Relaxed structures from a DFT study of Pb on Si's site at the double Shockley stacking fault (6,2) on (0001) in SiC (P63mc); 4H polytype

They can include metastable forms, forms that only their symmetry keeps from distorting, and reference structures, such as a clean host or a free molecule. Many lattices were held, and may come from another functional. Learned potentials proposed many of the starting structures, and made any amorphous part.

A periodic cell with the fault and a point defect at one site (144 C, 1 Pb and 143 Si atoms), relaxed in r2SCAN:
288
Lattice="9.2277 -5.3276 0 0 10.6552 0 -1.538 0.8879 30.1994" pbc="T T T"
Si 4.615 -2.665 0.015
Si 7.691 -2.665 0.016
Si 0 -0.001 0.015
Si 3.076 0 0.015
Si 6.153 -0.001 0.015
Si 1.538 2.664 0.015
Si 4.614 2.664 0.015
Si 7.689 2.663 0.016
Si 0 5.327 0.016
Si 3.076 5.328 0.017
Si 6.152 5.327 0.016
Si 1.538 7.991 0.015
C 4.615 -2.665 1.9
C 7.691 -2.665 1.9
C 0.001 -0.001 1.899
C 3.077 -0.001 1.899
C 6.153 -0.001 1.899
C 1.539 2.663 1.899
C 4.615 2.663 1.9
C 7.691 2.663 1.9
C 0.001 5.327 1.9
C 3.077 5.327 1.9
C 6.153 5.327 1.9
C 1.539 7.99 1.899
Si 7.691 -4.44 2.53
Si 3.077 -1.777 2.529
Si 6.153 -1.777 2.53
Si 1.539 0.887 2.529
Si 4.615 0.887 2.529
Si 7.691 0.887 2.53
Si 0.001 3.551 2.53
Si 3.077 3.551 2.53
Si 6.153 3.551 2.53
Si 1.539 6.215 2.53
Si 4.615 6.215 2.53
Si 0.001 8.878 2.53
C 7.691 -4.441 4.42
C 3.077 -1.777 4.42
C 6.153 -1.777 4.42
C 1.539 0.887 4.42
C 4.615 0.887 4.42
C 7.691 0.887 4.42
C 0.001 3.551 4.42
C 3.077 3.551 4.42
C 6.153 3.551 4.42
C 1.539 6.215 4.42
C 4.615 6.215 4.42
C 0.001 8.878 4.42
Si 4.615 -2.665 5.043
Si 7.691 -2.665 5.043
Si 0.001 -0.001 5.043
Si 3.077 -0.001 5.042
Si 6.153 -0.001 5.043
Si 1.539 2.663 5.043
Si 4.615 2.663 5.043
Si 7.691 2.663 5.043
Si 0.001 5.327 5.043
Si 3.077 5.327 5.043
Si 6.153 5.327 5.043
Si 1.539 7.99 5.043
C 4.614 -2.664 6.927
C 7.69 -2.664 6.927
C 0.001 -0.001 6.927
C 3.077 -0.001 6.926
C 6.152 0 6.927
C 1.539 2.663 6.926
C 4.615 2.663 6.927
C 7.691 2.663 6.927
C 0.001 5.327 6.927
C 3.077 5.327 6.927
C 6.152 5.327 6.927
C 1.539 7.991 6.927
Si 6.152 -3.552 7.557
Si 1.539 -0.888 7.556
Si 4.615 -0.889 7.557
Si 7.69 -0.888 7.557
Si 0.001 1.775 7.556
Si 3.076 1.775 7.556
Si 6.153 1.775 7.557
Si 1.539 4.439 7.557
Si 4.614 4.439 7.557
Si 7.69 4.439 7.557
Si 0.001 7.103 7.557
Si 3.077 7.103 7.557
C 6.152 -3.552 9.448
C 1.539 -0.888 9.446
C 4.614 -0.888 9.448
C 7.69 -0.888 9.448
C 0.001 1.775 9.446
C 3.076 1.775 9.446
C 6.152 1.776 9.447
C 1.538 4.439 9.448
C 4.614 4.439 9.448
C 7.69 4.439 9.448
C 0.001 7.103 9.448
C 3.076 7.103 9.448
Si 4.614 -2.664 10.071
Si 7.691 -2.665 10.069
Si 0.001 0 10.07
Si 3.076 0 10.071
Si 6.152 0 10.071
Si 1.539 2.663 10.07
Si 4.614 2.663 10.069
Si 7.69 2.663 10.071
Si 0 5.327 10.072
Si 3.077 5.327 10.072
Si 6.152 5.327 10.072
Si 1.539 7.992 10.069
C 4.615 -2.664 11.957
C 7.692 -2.665 11.952
C 0.001 0 11.955
C 3.076 0 11.956
C 6.153 0 11.957
C 1.539 2.663 11.956
C 4.613 2.663 11.952
C 7.69 2.663 11.957
C 0.001 5.328 11.957
C 3.077 5.328 11.957
C 6.152 5.327 11.957
C 1.539 7.993 11.952
Si 7.691 -4.44 12.581
Si 3.076 -1.775 12.581
Si 6.156 -1.778 12.578
Si 1.538 0.888 12.582
Si 4.614 0.888 12.581
Si 7.69 0.888 12.584
Si 6.149 3.549 12.578
Si 0.001 3.551 12.581
Si 3.076 3.551 12.581
Si 1.539 6.22 12.578
Si 4.615 6.216 12.584
Si 0.001 8.88 12.581
C 3.078 -1.774 14.466
C 6.162 -1.782 14.46
C 1.539 0.888 14.469
C 4.614 0.886 14.466
C 7.691 0.887 14.472
C 6.144 3.546 14.46
C 0.003 3.552 14.467
C 3.075 3.552 14.467
C 1.539 6.226 14.46
C 4.615 6.215 14.472
C 7.691 6.213 14.467
C 0 8.881 14.466
Si 6.156 -3.555 15.095
Si 1.539 -0.888 15.094
Si 4.627 -0.895 15.079
Si 7.694 -0.89 15.095
Si 0.001 1.775 15.094
Si 3.076 1.776 15.094
Si 6.149 1.773 15.095
Si 4.611 4.438 15.095
Si 7.678 4.432 15.079
Si 1.539 4.454 15.079
Si 0 7.107 15.095
Si 3.077 7.108 15.095
C 1.539 -0.885 16.986
C 4.642 -0.904 16.951
C 7.699 -0.891 16.984
C 0.003 1.774 16.986
C 3.074 1.774 16.986
C 6.146 1.769 16.984
C 4.605 4.437 16.984
C 7.663 4.424 16.951
C 1.538 4.472 16.951
C -0.002 7.112 16.984
C 3.079 7.112 16.984
C 6.159 7.097 16.984
Si 4.625 -2.669 17.609
Si 7.694 -2.666 17.614
Si 3.115 -0.022 17.571
Si 6.162 -0.008 17.609
Si 1.538 2.709 17.571
Si 4.611 2.661 17.614
Si 7.679 2.658 17.609
Si 0.001 5.34 17.609
Si 3.075 5.34 17.609
Si 6.142 5.32 17.609
Si 1.538 7.996 17.614
Si -0.038 10.633 17.571
C 3.29 -0.123 19.414
C 1.538 2.912 19.414
C -0.214 10.532 19.414
C 7.7 -2.67 19.506
C 6.19 -0.014 19.502
C 7.659 2.638 19.502
C 4.604 2.658 19.506
C 6.113 5.314 19.502
C -0.008 5.367 19.502
C 3.083 5.368 19.502
C 1.538 8.003 19.506
C 4.645 7.966 19.502
Si 6.163 -1.782 20.134
Pb 1.538 0.889 20.131
Si 4.67 0.875 20.126
Si 7.689 0.888 20.132
Si 6.14 3.546 20.134
Si -0.017 3.607 20.127
Si 3.093 3.608 20.126
Si 1.537 6.229 20.134
Si 4.613 6.216 20.132
Si 7.633 6.202 20.126
Si -0.04 8.837 20.126
Si 3.115 8.837 20.126
C 7.691 -4.441 22.023
C 3.075 -1.773 22.023
C 6.153 -1.776 22.025
C 4.611 0.887 22.023
C 7.689 0.888 22.023
C 0.001 3.551 22.023
C 3.073 3.551 22.023
C 6.15 3.551 22.025
C 1.537 6.217 22.025
C 4.613 6.216 22.023
C 0 8.882 22.023
C 1.537 0.888 22.286
Si 4.614 -0.888 22.661
Si 7.69 -0.886 22.659
Si -0.022 1.788 22.713
Si 3.097 1.788 22.713
Si 6.152 1.775 22.659
Si 1.537 4.441 22.661
Si 4.613 4.441 22.659
Si 7.688 4.439 22.661
Si -0.002 7.103 22.659
Si 3.077 7.103 22.659
Si 6.15 7.103 22.659
Si 1.537 9.743 22.713
C 4.611 -0.886 24.557
C 7.688 -0.886 24.554
C -0.019 1.787 24.592
C 3.094 1.787 24.592
C 6.153 1.776 24.554
C 1.537 4.437 24.557
C 4.614 4.441 24.554
C 7.691 4.441 24.557
C -0.001 7.102 24.554
C 3.076 7.102 24.554
C 6.149 7.104 24.554
C 1.538 9.746 24.592
Si 6.151 -1.776 25.179
Si 1.538 0.888 25.186
Si 4.621 0.889 25.194
Si 7.69 0.888 25.179
Si -0.005 3.558 25.194
Si 3.08 3.558 25.194
Si 6.152 3.552 25.179
Si 1.538 6.215 25.179
Si 4.614 6.215 25.179
Si 7.682 6.216 25.194
Si -0.004 8.873 25.194
Si 3.079 8.873 25.194
C 3.08 -1.779 27.075
C 6.153 -1.777 27.066
C 1.538 0.888 27.073
C 4.618 0.886 27.076
C 7.69 0.888 27.066
C 0 3.557 27.076
C 3.076 3.557 27.076
C 6.151 3.551 27.066
C 1.538 6.217 27.066
C 4.614 6.215 27.066
C 7.685 6.213 27.075
C -0.004 8.876 27.075
Si 4.617 -2.665 27.702
Si 7.689 -2.664 27.701
Si 3.077 -0.001 27.702
Si 6.155 -0.002 27.702
Si 1.538 2.665 27.702
Si 4.614 2.664 27.701
Si 7.687 2.662 27.702
Si 0 5.331 27.702
Si 3.076 5.331 27.702
Si 6.149 5.326 27.702
Si 1.538 7.991 27.701
Si -0.001 10.654 27.702
C 4.616 -2.665 29.592
C 7.69 -2.664 29.592
C 0 -0.001 29.592
C 3.077 -0.001 29.592
C 6.154 -0.002 29.592
C 1.538 2.664 29.592
C 4.614 2.663 29.592
C 7.688 2.662 29.592
C 0.001 5.329 29.592
C 3.076 5.329 29.592
C 6.151 5.326 29.592
C 1.538 7.991 29.592

A periodic cell with the fault and a point defect at one site (144 C, 1 Pb and 143 Si atoms), relaxed in r2SCAN:
288
Lattice="9.2277 -5.3276 0 0 10.6552 0 -1.538 0.8879 30.1994" pbc="T T T"
Si 7.695 -2.666 0.001
Si 4.61 2.662 0
Si 1.539 7.997 0.001
C 3.289 -0.122 1.799
C 1.539 2.909 1.799
C 9.016 5.205 1.799
C 7.703 -2.671 1.892
C 6.192 -0.014 1.886
C 7.659 2.638 1.886
C 4.603 2.657 1.892
C 6.114 5.314 1.886
C -0.006 5.369 1.886
C 3.084 5.369 1.886
C 1.539 8.006 1.892
C 4.647 7.965 1.886
Si 6.166 -1.783 2.523
Pb 1.539 0.888 2.531
Si 4.67 0.87 2.516
Si 7.691 0.888 2.522
Si 6.14 3.545 2.523
Si -0.011 3.609 2.516
Si 3.089 3.609 2.516
Si 1.539 6.231 2.523
Si 4.615 6.216 2.522
Si 7.635 6.198 2.516
Si -0.042 8.841 2.516
Si 3.12 8.841 2.516
C 3.081 -1.771 4.418
C 6.157 -1.778 4.419
C 4.613 0.883 4.418
C 7.691 0.888 4.421
C 0.007 3.553 4.418
C 3.071 3.553 4.418
C 6.149 3.55 4.419
C 1.539 6.22 4.419
C 4.615 6.216 4.421
C 7.692 6.21 4.418
C -0.003 8.884 4.418
C 1.539 0.888 4.686
Si 4.619 -2.664 5.049
Si 7.694 -2.666 5.044
Si 6.155 -0.003 5.049
Si 4.611 2.662 5.044
Si 7.686 2.664 5.049
Si 0.002 5.332 5.049
Si 3.075 5.332 5.049
Si 6.15 5.325 5.049
Si 1.539 7.996 5.044
Si 3.1 -0.013 5.108
Si 1.539 2.691 5.108
Si -0.022 10.642 5.108
C 4.618 -2.663 6.937
C 7.693 -2.665 6.935
C 6.154 -0.002 6.937
C 4.611 2.663 6.934
C 7.686 2.664 6.937
C 0.002 5.332 6.937
C 3.074 5.332 6.937
C 6.15 5.325 6.937
C 1.538 7.996 6.934
C 3.095 -0.01 6.979
C 1.538 2.686 6.98
C -0.019 10.645 6.98
Si 6.153 -3.554 7.568
Si 4.626 -0.894 7.589
Si 7.693 -0.887 7.568
Si -0.003 1.778 7.584
Si 3.078 1.778 7.584
Si 6.15 1.774 7.568
Si 4.611 4.44 7.568
Si 7.677 4.433 7.589
Si 1.538 4.455 7.589
Si -0.002 7.107 7.568
Si 3.077 7.107 7.568
Si 1.538 9.765 7.584
C 6.152 -3.553 9.462
C 1.537 -0.888 9.472
C 4.62 -0.891 9.475
C 7.691 -0.887 9.462
C -0.002 1.777 9.472
C 3.076 1.777 9.472
C 6.15 1.775 9.462
C 1.537 4.449 9.475
C 4.611 4.441 9.462
C 7.682 4.437 9.475
C -0.002 7.106 9.462
C 3.076 7.106 9.462
Si 4.616 -2.666 10.091
Si 7.688 -2.662 10.09
Si 3.078 -0.001 10.092
Si 6.155 0 10.091
Si 1.537 2.668 10.092
Si 4.614 2.665 10.09
Si 7.687 2.662 10.091
Si -0.002 5.332 10.091
Si 3.076 5.332 10.091
Si 6.148 5.328 10.091
Si 1.537 7.991 10.09
Si -0.003 10.655 10.092
C 7.688 -2.663 11.975
C -0.001 0 11.976
C 3.076 0 11.976
C 6.153 0.001 11.976
C 1.538 2.665 11.976
C 4.615 2.665 11.975
C 7.689 2.663 11.976
C -0.002 5.329 11.976
C 3.077 5.329 11.976
C 6.15 5.329 11.976
C 1.538 7.991 11.975
C 4.614 7.99 11.976
Si 7.689 -4.439 12.601
Si 3.076 -1.776 12.601
Si 6.151 -1.775 12.601
Si 1.538 0.889 12.601
Si 4.614 0.889 12.601
Si 7.689 0.889 12.603
Si -0.001 3.553 12.601
Si 3.076 3.553 12.601
Si 6.152 3.553 12.601
Si 1.538 6.216 12.601
Si 4.614 6.216 12.603
Si 0 8.879 12.601
C 7.689 -4.439 14.486
C 3.076 -1.776 14.486
C 6.151 -1.775 14.486
C 1.538 0.888 14.486
C 4.614 0.889 14.486
C 7.69 0.888 14.488
C 0 3.552 14.486
C 3.076 3.552 14.486
C 6.152 3.552 14.486
C 1.538 6.216 14.486
C 4.614 6.216 14.488
C 0 8.879 14.486
Si 6.152 -3.551 15.112
Si 1.538 -0.888 15.111
Si 4.613 -0.887 15.111
Si 7.689 -0.888 15.112
Si 0 1.776 15.111
Si 3.076 1.776 15.111
Si 6.152 1.776 15.112
Si 1.538 4.44 15.111
Si 4.614 4.44 15.112
Si 7.69 4.44 15.111
Si 0 7.104 15.112
Si 3.075 7.104 15.112
C 6.152 -3.551 16.997
C 1.538 -0.888 16.996
C 4.614 -0.888 16.996
C 7.69 -0.888 16.997
C 0 1.776 16.996
C 3.076 1.776 16.996
C 6.152 1.776 16.997
C 1.538 4.44 16.996
C 4.614 4.44 16.997
C 7.69 4.44 16.996
C 0 7.104 16.997
C 3.076 7.104 16.997
Si 4.614 -2.664 17.621
Si 7.69 -2.664 17.622
Si 0 0 17.621
Si 3.076 0 17.621
Si 6.152 0 17.621
Si 1.538 2.664 17.621
Si 4.614 2.664 17.622
Si 7.69 2.664 17.621
Si 0 5.328 17.621
Si 3.076 5.328 17.622
Si 6.152 5.328 17.621
Si 1.538 7.992 17.622
C 4.614 -2.663 19.506
C 7.69 -2.663 19.507
C 0 0.001 19.507
C 3.075 0.001 19.506
C 6.151 0 19.506
C 1.538 2.664 19.507
C 4.614 2.664 19.507
C 7.69 2.664 19.506
C 0 5.328 19.506
C 3.076 5.328 19.507
C 6.152 5.328 19.506
C 1.538 7.992 19.507
Si 7.689 -4.439 20.131
Si 3.075 -1.775 20.131
Si 6.151 -1.775 20.131
Si 1.537 0.889 20.131
Si 4.613 0.888 20.131
Si 7.69 0.888 20.131
Si 0 3.552 20.132
Si 3.075 3.552 20.131
Si 6.152 3.553 20.131
Si 1.537 6.216 20.131
Si 4.614 6.216 20.131
Si 0 8.88 20.131
C 7.689 -4.439 22.016
C 3.075 -1.775 22.015
C 6.151 -1.775 22.016
C 1.537 0.889 22.016
C 4.613 0.888 22.015
C 7.69 0.888 22.015
C -0.001 3.552 22.016
C 3.075 3.552 22.016
C 6.151 3.553 22.015
C 1.537 6.216 22.015
C 4.614 6.216 22.015
C -0.001 8.88 22.016
Si 6.151 -3.551 22.646
Si 1.537 -0.887 22.646
Si 4.614 -0.888 22.645
Si 7.689 -0.887 22.646
Si -0.001 1.776 22.647
Si 3.075 1.776 22.646
Si 6.151 1.776 22.642
Si 1.537 4.44 22.646
Si 4.613 4.44 22.645
Si 7.689 4.44 22.646
Si -0.001 7.105 22.645
Si 3.075 7.104 22.642
C 6.151 -3.552 24.537
C 1.538 -0.888 24.537
C 4.614 -0.888 24.535
C 7.69 -0.887 24.537
C 0 1.776 24.538
C 3.076 1.776 24.537
C 6.152 1.776 24.53
C 1.538 4.44 24.537
C 4.613 4.44 24.535
C 7.689 4.44 24.537
C 0 7.105 24.535
C 3.076 7.104 24.53
Si 7.689 -4.44 25.161
Si 6.152 -1.776 25.16
Si 1.539 0.888 25.161
Si 4.617 0.889 25.156
Si 7.688 0.89 25.156
Si 6.151 3.549 25.156
Si 0 3.552 25.161
Si 3.076 3.552 25.16
Si 1.54 6.218 25.156
Si 4.611 6.216 25.156
Si 0 8.88 25.16
Si 3.077 8.877 25.156
C 6.153 -1.776 27.046
C 1.542 0.886 27.047
C 4.621 0.888 27.038
C 7.687 0.893 27.038
C 6.149 3.547 27.038
C 0.001 3.555 27.047
C 3.076 3.551 27.046
C 1.542 6.221 27.038
C 4.609 6.216 27.038
C 7.687 6.214 27.047
C 0.001 8.88 27.046
C 3.08 8.874 27.038
Si 7.69 -2.664 27.677
Si 0.001 0 27.678
Si 3.09 -0.007 27.662
Si 6.156 0 27.676
Si 1.539 2.664 27.678
Si 4.613 2.661 27.676
Si 7.689 2.667 27.676
Si 0.001 5.343 27.662
Si 3.073 5.328 27.676
Si 6.14 5.32 27.662
Si 1.541 7.995 27.676
Si 4.617 7.988 27.676
C 3.105 -0.016 29.539
C 6.125 5.312 29.539
C 0.001 5.36 29.539
C 7.693 -2.665 29.573
C 0.001 0.003 29.574
C 6.162 -0.002 29.57
C 1.537 2.663 29.574
C 4.609 2.657 29.571
C 7.687 2.673 29.571
C 3.067 5.326 29.571
C 1.542 8.001 29.571
C 4.621 7.984 29.57
Si 3.089 -1.781 30.194
Si 1.577 0.866 30.156
Si 4.625 0.881 30.194
Si 6.141 3.547 30.194
Si 0.001 3.595 30.156
Si -1.536 6.228 30.194
Si 1.538 6.228 30.194
Si 4.604 6.209 30.194
Si 7.653 6.194 30.156

A periodic cell with the fault and a point defect at one site (144 C, 1 Pb and 143 Si atoms), relaxed in r2SCAN:
288
Lattice="9.2277 -5.3276 0 0 10.6552 0 -1.538 0.8879 30.1994" pbc="T T T"
Si 4.624 -2.669 0.002
Si 7.673 -2.611 -0.002
Pb 0.001 0 0.028
Si 3.132 -0.012 -0.003
Si 6.153 0 0.007
Si 7.654 2.621 -0.002
Si 1.557 2.717 -0.002
Si 4.606 2.658 0.002
Si 0.001 5.338 0.002
Si 3.077 5.327 0.006
Si 6.098 5.316 -0.003
Si 1.577 7.949 -0.003
C 4.617 -2.665 1.895
C 7.693 -2.666 1.895
C 3.076 -0.001 1.895
C 6.154 -0.001 1.897
C 1.539 2.662 1.895
C 4.614 2.662 1.895
C 7.692 2.665 1.895
C 0.002 5.328 1.895
C 3.078 5.327 1.897
C 6.155 5.327 1.895
C 1.539 7.993 1.895
C 0.002 -0.001 2.175
Si 3.078 -1.777 2.532
Si 6.153 -1.775 2.532
Si 4.617 0.887 2.532
Si 7.691 0.886 2.532
Si 0.002 3.552 2.532
Si 3.078 3.553 2.532
Si 6.153 3.551 2.532
Si 1.541 6.214 2.532
Si 4.614 6.214 2.531
Si 7.668 -4.426 2.59
Si 1.563 0.901 2.591
Si 0.002 8.851 2.591
C 3.076 -1.775 4.429
C 6.152 -1.775 4.426
C 4.618 0.888 4.426
C 7.691 0.886 4.426
C 0.002 3.549 4.429
C 3.079 3.553 4.426
C 6.156 3.553 4.429
C 1.541 6.213 4.426
C 4.614 6.216 4.426
C 7.672 -4.428 4.468
C 1.559 0.899 4.468
C 0.002 8.856 4.468
Si 4.615 -2.664 5.052
Si 7.687 -2.657 5.067
Si 0.001 0 5.06
Si 3.086 0 5.067
Si 6.154 0 5.051
Si 1.544 2.671 5.067
Si 4.616 2.664 5.052
Si 7.687 2.656 5.067
Si 0.002 5.327 5.052
Si 3.078 5.327 5.051
Si 6.145 5.328 5.067
Si 1.544 7.984 5.067
C 4.616 -2.664 6.939
C 7.69 -2.658 6.948
C 0.001 0 6.946
C 3.082 -0.002 6.948
C 6.153 0 6.939
C 1.539 2.67 6.948
C 4.613 2.663 6.939
C 7.686 2.661 6.948
C 0.001 5.33 6.939
C 3.077 5.328 6.939
C 6.148 5.325 6.948
C 1.544 7.989 6.948
Si 6.152 -3.551 7.573
Si 1.54 -0.888 7.574
Si 4.618 -0.89 7.574
Si 7.691 -0.884 7.574
Si 0.001 1.778 7.574
Si 3.077 1.776 7.574
Si 6.149 1.775 7.574
Si 1.538 4.444 7.574
Si 4.612 4.438 7.574
Si 7.689 4.439 7.574
Si 0.001 7.104 7.574
Si 3.08 7.102 7.574
C 6.152 -3.551 9.463
C 1.539 -0.888 9.464
C 4.616 -0.889 9.464
C 7.69 -0.885 9.464
C 0 1.777 9.464
C 3.076 1.777 9.464
C 6.15 1.776 9.464
C 1.538 4.442 9.464
C 4.612 4.439 9.464
C 7.689 4.44 9.464
C 0 7.104 9.464
C 3.078 7.103 9.464
Si 4.615 -2.664 10.088
Si 7.69 -2.663 10.087
Si 0 0.001 10.086
Si 3.077 0 10.087
Si 6.152 0.001 10.088
Si 1.538 2.665 10.087
Si 4.613 2.664 10.088
Si 7.689 2.664 10.087
Si 0 5.329 10.088
Si 3.076 5.328 10.088
Si 6.151 5.328 10.087
Si 1.539 7.992 10.087
C 4.614 -2.663 11.972
C 7.69 -2.663 11.972
C 0 0.001 11.971
C 3.077 0.001 11.971
C 6.152 0.001 11.972
C 1.538 2.665 11.972
C 4.614 2.664 11.972
C 7.69 2.664 11.972
C 0 5.328 11.972
C 3.076 5.328 11.972
C 6.151 5.328 11.972
C 1.538 7.992 11.972
Si 7.69 -4.439 12.596
Si 3.076 -1.775 12.597
Si 6.152 -1.775 12.598
Si 1.538 0.889 12.596
Si 4.614 0.889 12.598
Si 7.69 0.888 12.598
Si 0 3.552 12.597
Si 3.076 3.553 12.598
Si 6.152 3.552 12.597
Si 1.538 6.216 12.598
Si 4.614 6.216 12.598
Si 0 8.88 12.596
C 7.69 -4.439 14.481
C 3.076 -1.775 14.482
C 6.152 -1.775 14.483
C 1.538 0.889 14.481
C 4.614 0.889 14.482
C 7.69 0.888 14.482
C 0 3.552 14.482
C 3.076 3.553 14.482
C 6.152 3.552 14.482
C 1.538 6.216 14.482
C 4.614 6.216 14.483
C 0 8.88 14.482
Si 6.152 -3.551 15.107
Si 1.538 -0.887 15.106
Si 4.614 -0.887 15.107
Si 7.69 -0.888 15.107
Si 0 1.776 15.106
Si 3.076 1.777 15.107
Si 6.152 1.777 15.107
Si 1.538 4.44 15.107
Si 4.614 4.441 15.107
Si 7.69 4.44 15.107
Si 0 7.104 15.107
Si 3.076 7.104 15.107
C 6.152 -3.551 16.992
C 1.538 -0.887 16.991
C 4.614 -0.887 16.992
C 7.69 -0.887 16.992
C 0 1.777 16.992
C 3.076 1.777 16.992
C 6.152 1.776 16.992
C 1.538 4.441 16.992
C 4.614 4.441 16.992
C 7.69 4.44 16.992
C 0 7.104 16.992
C 3.076 7.105 16.992
Si 4.614 -2.663 17.617
Si 7.69 -2.663 17.617
Si 0 0.001 17.617
Si 3.075 0.001 17.616
Si 6.152 0 17.617
Si 1.538 2.665 17.616
Si 4.614 2.665 17.617
Si 7.69 2.665 17.616
Si 0 5.328 17.617
Si 3.076 5.329 17.617
Si 6.152 5.329 17.617
Si 1.537 7.993 17.616
C 4.613 -2.662 19.502
C 7.689 -2.663 19.502
C -0.001 0.001 19.502
C 3.075 0.002 19.501
C 6.151 0.001 19.501
C 1.537 2.665 19.501
C 4.614 2.665 19.501
C 7.689 2.665 19.501
C -0.001 5.328 19.501
C 3.076 5.329 19.501
C 6.151 5.329 19.502
C 1.536 7.993 19.501
Si 7.689 -4.438 20.127
Si 3.074 -1.774 20.125
Si 6.151 -1.775 20.127
Si 1.537 0.89 20.127
Si 4.613 0.889 20.125
Si 7.689 0.889 20.125
Si -0.001 3.552 20.127
Si 3.076 3.553 20.125
Si 6.151 3.553 20.127
Si 1.537 6.217 20.125
Si 4.613 6.217 20.127
Si -0.002 8.881 20.127
C 7.688 -4.438 22.012
C 3.073 -1.774 22.008
C 6.15 -1.775 22.012
C 1.536 0.89 22.012
C 4.613 0.89 22.008
C 7.688 0.888 22.008
C -0.001 3.553 22.012
C 3.076 3.554 22.008
C 6.151 3.553 22.012
C 1.537 6.217 22.007
C 4.613 6.218 22.012
C -0.002 8.881 22.012
Si 6.152 -3.551 22.644
Si 1.537 -0.887 22.64
Si 4.61 -0.886 22.638
Si 7.689 -0.886 22.64
Si -0.002 1.777 22.643
Si 3.076 1.779 22.638
Si 6.151 1.775 22.638
Si 1.539 4.442 22.638
Si 4.612 4.441 22.64
Si 7.689 4.442 22.644
Si -0.002 7.103 22.638
Si 3.073 7.107 22.638
C 6.151 -3.551 24.536
C 1.537 -0.887 24.53
C 4.609 -0.885 24.526
C 7.689 -0.887 24.53
C -0.001 1.777 24.536
C 3.079 1.78 24.526
C 6.152 1.772 24.526
C 1.542 4.442 24.526
C 4.613 4.441 24.53
C 7.689 4.441 24.536
C -0.001 7.099 24.526
C 3.071 7.108 24.526
Si 6.145 -1.77 25.148
Si 1.545 0.892 25.148
Si 6.15 3.545 25.148
Si 0.006 3.557 25.148
Si 4.606 6.22 25.148
Si 0.001 8.872 25.148
Si 7.689 -4.439 25.17
Si 3.074 -1.774 25.156
Si 4.614 0.889 25.153
Si 7.689 0.887 25.156
Si 3.077 3.554 25.156
Si 1.538 6.216 25.153
C 3.077 -1.776 27.045
C 6.14 -1.764 27.026
C 1.555 0.893 27.026
C 4.614 0.888 27.038
C 7.69 0.888 27.045
C 6.148 3.535 27.026
C 0.013 3.564 27.026
C 3.076 3.552 27.045
C 1.538 6.216 27.038
C 4.598 6.22 27.026
C 0.005 8.863 27.026
C 7.69 -4.44 27.075
Si 7.69 -2.619 27.642
Si 0.039 -0.022 27.642
Si 6.114 5.305 27.642
Si 4.616 -2.665 27.672
Si 3.085 -0.001 27.677
Si 6.149 0.008 27.677
Si 1.537 2.663 27.672
Si 4.609 2.657 27.677
Si 7.69 2.665 27.672
Si 0.004 5.336 27.677
Si 3.068 5.327 27.677
Si 1.544 7.984 27.677
C 7.691 -2.42 29.49
C 0.212 -0.122 29.49
C 5.942 5.205 29.49
C 4.625 -2.67 29.572
C 3.115 -0.01 29.574
C 6.143 0.038 29.575
C 4.587 2.636 29.575
C 1.53 2.658 29.572
C 7.691 2.674 29.572
C 3.039 5.317 29.575
C 0.012 5.365 29.575
C 1.567 7.964 29.575
